Relaxed structures from a DFT study of V on Si's site at the 30° Shockley partial in Si (Fd-3m)

They can include metastable forms and reference structures, such as a clean host or a free molecule. Learned potentials proposed many of the starting structures, and made any amorphous part.

The defect in the dipole's cell (Si575V, net moment 1 μB), relaxed in r2SCAN:
576
Lattice="20.5541 -18.8822 0.9265 19.5229 18.8822 -0.7957 0 0 15.3992" pbc="T T T"
Si 11.992 9.027 -0.311
Si 27.566 9.826 -0.272
Si 25.382 6.672 -0.181
Si 25.362 9.021 -0.188
Si 14.232 9.808 -0.199
Si 14.257 12.175 -0.178
Si 16.552 3.531 -0.082
Si 23.228 3.529 -0.071
Si 16.5 5.887 -0.148
Si 23.173 5.882 -0.126
Si 18.726 6.666 -0.122
Si 18.706 9.023 -0.137
Si 20.93 9.806 -0.135
Si 20.938 12.162 -0.107
Si 23.157 12.949 -0.135
Si 16.499 12.952 -0.116
Si 23.192 15.305 -0.069
Si 21.021 2.739 -0.044
Si 16.557 15.311 -0.045
Si 18.798 16.105 -0.02
Si 12.381 -0.411 0.142
Si 18.921 -0.398 0.084
Si 14.553 0.388 0.071
Si 21.128 0.385 0.064
Si 12.423 -2.778 0.266
Si 25.749 -2.756 0.276
Si 28.084 -6.677 0.422
Si 10.288 -6.034 0.432
Si 10.284 -3.726 0.434
Si 30.355 -3.537 0.53
Si 8.048 -6.725 0.551
Si 30.334 -5.902 0.554
Si 5.876 -2.772 0.667
Si 32.605 -2.734 0.841
Si 5.951 -0.392 0.845
Si 3.786 0.408 0.935
Si 39.538 -0.408 1.056
Si 37.343 0.396 1.101
Si 4.061 2.762 1.16
Si 6.33 3.527 1.244
Si 32.802 -0.383 1.262
Si 6.374 5.89 1.322
Si 33.107 3.607 1.419
Si 33.129 5.946 1.469
Si 8.624 6.64 1.525
Si 30.9 2.865 1.628
Si 28.698 6.713 1.593
Si 28.687 9.053 1.621
Si 10.881 9.813 1.601
Si 9.186 -0.624 1.716
Si 10.95 2.693 1.683
Si 13.136 5.877 1.686
Si 26.501 5.899 1.734
Si 15.357 9.027 1.74
Si 24.252 9.801 1.746
Si 13.175 3.514 1.766
Si 26.541 3.546 1.783
Si 19.843 5.88 1.812
Si 15.368 6.665 1.762
Si 22.059 6.664 1.8
Si 22.037 9.017 1.786
Si 17.589 9.808 1.785
Si 24.252 12.15 1.772
Si 17.606 12.167 1.812
Si 19.836 12.952 1.827
Si 17.681 2.743 1.866
Si 24.345 2.742 1.856
Si 19.898 3.525 1.87
Si 19.886 15.309 1.897
Si 22.111 16.107 1.879
Si 15.6 -0.4 2.044
Si 22.253 -0.405 1.996
Si 28.811 -0.393 1.955
Si 11.247 0.367 2.039
Si 17.806 0.39 2.007
Si 24.449 0.387 1.971
Si 17.957 -16.118 2.084
Si 20.184 -15.322 2.071
Si 20.235 -12.964 2.146
Si 20.175 -3.538 2.12
Si 15.727 -2.754 2.131
Si 22.391 -2.757 2.131
Si 15.818 -12.159 2.197
Si 22.466 -12.181 2.167
Si 15.819 -9.81 2.225
Si 22.483 -9.822 2.199
Si 18.035 -9.028 2.191
Si 18.013 -6.675 2.181
Si 24.705 -6.683 2.232
Si 13.57 -5.905 2.24
Si 20.23 -5.893 2.175
Si 13.528 -3.552 2.192
Si 26.898 -3.536 2.239
Si 30.874 0.607 2.25
Si 11.386 -9.064 2.341
Si 24.716 -9.045 2.25
Si 26.936 -5.899 2.316
Si 9.169 -2.883 2.326
Si 29.122 -2.718 2.331
Si 29.2 -9.861 2.414
Si 11.375 -6.726 2.367
Si 31.462 -6.698 2.501
Si 6.941 -5.954 2.494
Si 6.96 -3.616 2.543
Si 33.703 -5.916 2.67
Si 33.752 -3.55 2.744
Si 7.254 0.364 2.695
Si 36.016 -2.778 2.818
Si 2.714 -0.406 2.851
Si 0.523 0.399 2.898
Si 36.283 -0.42 3.024
Si 34.117 0.382 3.105
Si 7.476 2.704 3.152
Si 34.195 2.763 3.291
Si 32.025 6.718 3.413
Si 9.747 3.429 3.54
Si 29.786 3.716 3.518
Si 9.752 5.82 3.484
Si 29.785 6.025 3.529
Si 11.99 6.637 3.589
Si 11.997 9.014 3.551
Si 27.579 9.815 3.573
Si 14.319 2.736 3.733
Si 27.65 2.764 3.705
Si 16.495 5.882 3.704
Si 23.18 5.883 3.723
Si 18.721 6.664 3.73
Si 25.389 6.679 3.666
Si 18.706 9.022 3.712
Si 25.366 9.028 3.66
Si 14.233 9.807 3.656
Si 20.93 9.807 3.715
Si 14.257 12.176 3.68
Si 20.943 12.164 3.741
Si 16.498 12.95 3.742
Si 23.165 12.952 3.713
Si 21.025 2.741 3.806
Si 16.545 3.524 3.772
Si 23.232 3.529 3.778
Si 16.552 15.31 3.816
Si 23.213 15.31 3.776
Si 18.79 16.105 3.837
Si 18.949 -0.397 3.93
Si 25.52 -0.403 3.931
Si 21.149 0.388 3.915
Si 27.693 0.393 3.853
Si 21.272 -16.116 3.989
Si 16.879 -15.315 4.033
Si 23.515 -15.323 4.018
Si 19.056 -2.75 4.035
Si 12.229 -0.428 4.049
Si 14.444 0.386 3.954
Si 16.914 -12.958 4.103
Si 23.573 -12.964 4.095
Si 19.134 -12.173 4.08
Si 19.143 -9.816 4.113
Si 21.367 -9.035 4.12
Si 21.348 -6.678 4.109
Si 16.902 -5.892 4.107
Si 23.574 -5.9 4.141
Si 16.848 -3.54 4.056
Si 23.522 -3.544 4.078
Si 12.417 -2.774 4.123
Si 25.742 -2.75 4.124
Si 25.816 -12.19 4.164
Si 12.507 -9.833 4.237
Si 25.842 -9.823 4.189
Si 14.712 -9.028 4.16
Si 14.692 -6.679 4.154
Si 28.083 -9.045 4.309
Si 28.092 -6.666 4.266
Si 10.244 -5.913 4.288
Si 10.225 -3.552 4.298
Si 30.344 -3.461 4.311
Si 8.044 -6.722 4.4
Si 30.331 -5.85 4.368
Si 5.916 -2.791 4.51
Si 6.128 -0.429 4.633
Si 32.63 -2.739 4.659
Si 3.92 0.392 4.74
Si 30.932 0.611 4.71
Si 39.498 -0.409 4.944
Si 32.986 -0.404 5.004
Si 37.309 0.397 5
Si 4.08 2.755 5
Si 6.344 3.518 5.077
Si 33.133 3.616 5.237
Si 6.383 5.886 5.163
Si 30.932 2.87 5.346
Si 33.139 5.953 5.312
Si 8.63 6.643 5.369
Si 10.875 9.839 5.441
Si 10.923 2.679 5.549
Si 13.128 5.864 5.544
Si 28.69 6.735 5.486
Si 28.685 9.069 5.493
Si 13.16 3.497 5.623
Si 26.539 3.55 5.628
Si 26.497 5.903 5.586
Si 15.362 6.658 5.614
Si 22.062 6.663 5.648
Si 15.356 9.021 5.591
Si 22.037 9.016 5.636
Si 17.59 9.803 5.636
Si 24.25 9.801 5.595
Si 24.248 12.149 5.626
Si 28.99 -0.36 5.694
Si 17.686 2.744 5.715
Si 24.344 2.746 5.711
Si 19.902 3.527 5.721
Si 19.845 5.881 5.661
Si 17.611 12.162 5.662
Si 19.84 12.951 5.676
Si 19.894 15.309 5.742
Si 22.122 16.107 5.722
Si 17.832 0.393 5.838
Si 24.44 0.392 5.848
Si 17.954 -16.115 5.943
Si 20.182 -15.318 5.928
Si 15.635 -0.4 5.855
Si 22.246 -0.402 5.866
Si 20.235 -12.96 5.999
Si 15.826 -12.152 6.042
Si 22.465 -12.173 6.02
Si 22.486 -9.814 6.049
Si 18.038 -9.024 6.043
Si 18.014 -6.672 6.035
Si 20.231 -5.891 6.027
Si 13.535 -3.554 6.042
Si 20.177 -3.536 5.973
Si 15.733 -2.753 5.974
Si 22.392 -2.754 5.984
Si 11.091 0.348 5.989
Si 15.823 -9.804 6.075
Si 24.72 -9.034 6.101
Si 24.715 -6.671 6.08
Si 13.576 -5.906 6.083
Si 26.919 -3.512 6.081
Si 11.387 -9.063 6.166
Si 11.379 -6.727 6.168
Si 26.95 -5.88 6.16
Si 29.156 -2.69 6.156
Si 29.201 -9.856 6.26
Si 31.446 -6.66 6.334
Si 6.935 -5.957 6.349
Si 9.143 -2.873 6.304
Si 6.942 -3.62 6.421
Si 33.693 -5.903 6.522
Si 33.735 -3.535 6.6
Si 7.089 0.394 6.649
Si 35.997 -2.768 6.672
Si 2.775 -0.405 6.653
Si 0.582 0.399 6.715
Si 36.176 -0.404 6.91
Si 9.14 -0.621 6.96
Si 33.981 0.425 6.996
Si 7.446 2.723 7.022
Si 34.164 2.788 7.145
Si 29.84 3.577 7.333
Si 9.745 5.829 7.337
Si 32.03 6.724 7.258
Si 9.731 3.44 7.396
Si 29.825 5.93 7.363
Si 11.983 6.65 7.437
Si 11.99 9.032 7.394
Si 27.565 9.831 7.425
Si 27.66 2.772 7.542
Si 25.381 6.678 7.515
Si 25.361 9.025 7.509
Si 14.232 9.809 7.503
Si 14.256 12.176 7.524
Si 27.845 0.424 7.616
Si 14.333 2.734 7.58
Si 16.552 3.531 7.62
Si 23.231 3.528 7.632
Si 16.501 5.887 7.554
Si 23.175 5.882 7.576
Si 18.726 6.666 7.58
Si 18.707 9.023 7.564
Si 20.931 9.806 7.566
Si 20.939 12.163 7.594
Si 23.158 12.95 7.566
Si 16.499 12.952 7.586
Si 23.192 15.306 7.632
Si 25.638 -0.391 7.743
Si 21.024 2.74 7.659
Si 16.557 15.312 7.658
Si 18.799 16.106 7.681
Si 21.287 -16.115 7.833
Si 12.38 -0.411 7.843
Si 18.929 -0.396 7.794
Si 14.552 0.388 7.774
Si 21.139 0.387 7.781
Si 16.865 -15.313 7.886
Si 23.527 -15.323 7.859
Si 23.58 -12.964 7.939
Si 19.133 -12.171 7.932
Si 16.845 -3.535 7.909
Si 23.538 -3.533 7.925
Si 19.055 -2.749 7.888
Si 16.911 -12.956 7.954
Si 25.823 -12.193 8.008
Si 19.147 -9.814 7.963
Si 25.845 -9.823 8.036
Si 14.709 -9.028 8.01
Si 21.371 -9.03 7.971
Si 14.684 -6.679 8.007
Si 21.357 -6.672 7.957
Si 16.896 -5.888 7.959
Si 23.584 -5.891 7.989
Si 12.423 -2.778 7.966
Si 25.764 -2.742 7.968
Si 12.495 -9.812 8.086
Si 28.09 -6.658 8.115
Si 10.288 -6.032 8.131
Si 10.284 -3.725 8.134
Si 28.084 -9.04 8.157
Si 8.047 -6.721 8.249
Si 30.324 -5.833 8.219
Si 30.33 -3.44 8.166
Si 5.876 -2.773 8.368
Si 32.605 -2.719 8.521
Si 5.949 -0.392 8.546
Si 3.785 0.409 8.637
Si 39.55 -0.408 8.761
Si 37.36 0.398 8.808
Si 32.864 -0.374 8.917
Si 4.062 2.764 8.86
Si 6.331 3.53 8.943
Si 6.375 5.894 9.021
Si 33.124 3.624 9.11
Si 33.139 5.96 9.165
Si 8.625 6.647 9.223
Si 30.906 2.928 9.291
Si 28.699 6.731 9.292
Si 28.687 9.066 9.321
Si 10.871 9.847 9.292
Si 9.184 -0.624 9.416
Si 10.95 2.693 9.383
Si 13.136 5.878 9.386
Si 26.505 5.909 9.427
Si 15.356 9.029 9.441
Si 24.254 9.8 9.447
Si 13.174 3.515 9.466
Si 26.55 3.56 9.471
Si 19.844 5.88 9.513
Si 15.367 6.667 9.463
Si 22.061 6.664 9.501
Si 22.038 9.016 9.487
Si 17.589 9.809 9.485
Si 24.254 12.149 9.472
Si 17.605 12.169 9.514
Si 19.835 12.953 9.528
Si 28.844 -0.351 9.611
Si 17.683 2.743 9.567
Si 24.36 2.744 9.556
Si 19.9 3.525 9.572
Si 19.885 15.31 9.599
Si 22.11 16.107 9.581
Si 15.601 -0.4 9.746
Si 22.31 -0.396 9.701
Si 11.245 0.367 9.739
Si 17.806 0.391 9.71
Si 24.53 0.392 9.681
Si 17.962 -16.115 9.785
Si 20.188 -15.319 9.772
Si 20.239 -12.961 9.846
Si 20.189 -3.531 9.821
Si 15.728 -2.753 9.831
Si 22.41 -2.749 9.833
Si 30.925 0.653 9.774
Si 22.469 -12.177 9.867
Si 15.827 -12.149 9.894
Si 15.825 -9.801 9.924
Si 22.488 -9.816 9.899
Si 18.041 -9.021 9.89
Si 24.721 -9.036 9.949
Si 18.02 -6.668 9.881
Si 24.713 -6.673 9.93
Si 13.572 -5.903 9.941
Si 20.238 -5.885 9.874
Si 13.529 -3.55 9.892
Si 26.914 -3.516 9.936
Si 11.389 -9.06 10.041
Si 26.945 -5.882 10.012
Si 9.169 -2.884 10.026
Si 29.132 -2.676 10.018
Si 29.199 -9.851 10.111
Si 11.376 -6.723 10.067
Si 31.442 -6.647 10.184
Si 6.942 -5.955 10.196
Si 6.96 -3.617 10.243
Si 33.695 -5.903 10.366
Si 33.738 -3.538 10.439
Si 7.254 0.365 10.395
Si 36.008 -2.773 10.515
Si 2.713 -0.406 10.556
Si 0.522 0.399 10.607
Si 36.284 -0.419 10.725
Si 34.116 0.385 10.802
Si 7.476 2.705 10.851
Si 34.191 2.765 10.99
Si 32.033 6.727 11.111
Si 9.747 3.432 11.239
Si 29.793 3.744 11.203
Si 9.752 5.823 11.182
Si 29.793 6.047 11.225
Si 11.991 9.028 11.24
Si 11.987 6.647 11.283
Si 27.582 9.812 11.278
Si 14.319 2.735 11.432
Si 27.66 2.802 11.393
Si 16.495 5.883 11.403
Si 23.184 5.882 11.422
Si 18.721 6.664 11.429
Si 25.394 6.675 11.366
Si 18.706 9.022 11.412
Si 25.368 9.025 11.36
Si 14.229 9.814 11.353
Si 20.93 9.807 11.414
Si 14.249 12.183 11.377
Si 20.944 12.164 11.441
Si 16.492 12.954 11.441
Si 23.166 12.951 11.413
Si 21.032 2.741 11.504
Si 16.545 3.525 11.47
Si 23.24 3.528 11.477
Si 16.543 15.314 11.516
Si 23.214 15.309 11.477
Si 18.784 16.106 11.537
Si 18.963 -0.395 11.624
Si 21.169 0.389 11.606
Si 27.856 0.456 11.574
Si 21.272 -16.116 11.691
Si 16.877 -15.314 11.731
Si 23.515 -15.322 11.719
Si 19.061 -2.749 11.733
Si 12.227 -0.429 11.748
Si 25.643 -0.376 11.655
Si 14.441 0.386 11.652
Si 16.915 -12.956 11.802
Si 23.574 -12.963 11.795
Si 19.135 -12.17 11.78
Si 19.146 -9.813 11.812
Si 21.371 -9.03 11.82
Si 21.357 -6.671 11.808
Si 16.906 -5.889 11.806
Si 23.584 -5.891 11.841
Si 16.853 -3.537 11.755
Si 23.548 -3.53 11.781
Si 12.416 -2.774 11.823
Si 25.775 -2.733 11.831
Si 25.816 -12.188 11.863
Si 12.512 -9.826 11.937
Si 25.842 -9.82 11.888
Si 14.716 -9.023 11.859
Si 14.695 -6.675 11.854
Si 28.083 -9.039 12.008
Si 28.087 -6.658 11.966
Si 10.245 -5.913 11.989
Si 10.225 -3.552 11.998
Si 30.326 -3.405 12.033
Si 8.045 -6.724 12.103
Si 30.316 -5.816 12.072
Si 5.917 -2.792 12.21
Si 30.919 0.672 12.167
Si 6.13 -0.43 12.334
Si 32.621 -2.731 12.361
Si 3.921 0.391 12.441
Si 32.933 -0.393 12.688
Si 39.484 -0.408 12.65
Si 37.289 0.396 12.71
Si 4.081 2.755 12.7
Si 6.344 3.518 12.777
Si 33.126 3.612 12.938
Si 6.383 5.886 12.862
Si 30.92 2.865 13.028
Si 33.136 5.951 13.013
Si 8.63 6.644 13.068
Si 10.873 9.841 13.135
Si 10.922 2.68 13.247
Si 13.127 5.867 13.238
Si 28.697 6.722 13.195
Si 28.688 9.059 13.198
Si 13.159 3.499 13.319
Si 26.546 3.547 13.331
Si 26.501 5.899 13.29
Si 15.361 6.659 13.312
Si 22.063 6.663 13.346
Si 15.354 9.023 13.287
Si 22.037 9.016 13.334
Si 17.588 9.804 13.333
Si 24.252 9.798 13.296
Si 24.249 12.146 13.326
Si 17.687 2.744 13.412
Si 24.35 2.744 13.412
Si 19.903 3.526 13.417
Si 19.846 5.881 13.359
Si 17.609 12.163 13.359
Si 19.839 12.951 13.374
Si 19.892 15.309 13.44
Si 22.12 16.107 13.42
Si 15.635 -0.4 13.549
V 29.176 -0.415 13.513
Si 17.832 0.392 13.528
Si 24.467 0.39 13.537
Si 17.946 -16.117 13.643
Si 20.176 -15.32 13.629
Si 22.265 -0.401 13.556
Si 20.231 -12.963 13.699
Si 15.824 -12.154 13.741
Si 22.46 -12.178 13.719
Si 22.481 -9.82 13.749
Si 18.038 -9.025 13.742
Si 18.015 -6.672 13.734
Si 20.233 -5.89 13.726
Si 13.535 -3.555 13.741
Si 20.181 -3.535 13.671
Si 15.733 -2.754 13.672
Si 22.398 -2.754 13.681
Si 11.091 0.348 13.688
Si 15.822 -9.805 13.775
Si 24.714 -9.044 13.801
Si 24.705 -6.684 13.782
Si 13.576 -5.907 13.783
Si 26.911 -3.539 13.795
Si 11.388 -9.066 13.867
Si 11.379 -6.729 13.868
Si 26.937 -5.902 13.866
Si 29.2 -9.855 13.959
Si 31.44 -6.657 14.03
Si 9.143 -2.873 14.004
Si 29.162 -2.806 13.991
Si 6.935 -5.958 14.05
Si 6.942 -3.621 14.122
Si 33.687 -5.899 14.223
Si 33.727 -3.531 14.303
Si 7.091 0.394 14.348
Si 35.988 -2.765 14.374
Si 2.773 -0.406 14.352
Si 0.579 0.397 14.414
Si 36.124 -0.398 14.612
Si 9.142 -0.621 14.66
Si 33.905 0.423 14.71
Si 7.447 2.723 14.721
Si 34.146 2.782 14.851
Si 9.745 5.828 15.036
Si 32.025 6.713 14.961
Si 9.732 3.44 15.095
Si 29.84 3.523 15.052
Si 29.828 5.891 15.07
Si 11.984 6.647 15.133
Si 14.332 2.735 15.278
Si 27.648 2.754 15.254
Si 27.778 0.401 15.371
Si 21.284 -16.117 15.532
Si 25.588 -0.406 15.471
Si 16.852 -15.32 15.587
Si 23.525 -15.326 15.558
Si 23.577 -12.968 15.638
Si 19.126 -12.177 15.632
Si 16.842 -3.537 15.606
Si 23.527 -3.543 15.627
Si 19.051 -2.751 15.583
Si 16.903 -12.962 15.655
Si 25.82 -12.2 15.708
Si 19.142 -9.819 15.663
Si 25.84 -9.832 15.736
Si 14.705 -9.034 15.71
Si 21.366 -9.036 15.671
Si 14.682 -6.683 15.706
Si 21.35 -6.679 15.658
Si 16.893 -5.891 15.657
Si 23.576 -5.901 15.69
Si 12.491 -9.821 15.787
Si 28.079 -9.054 15.859
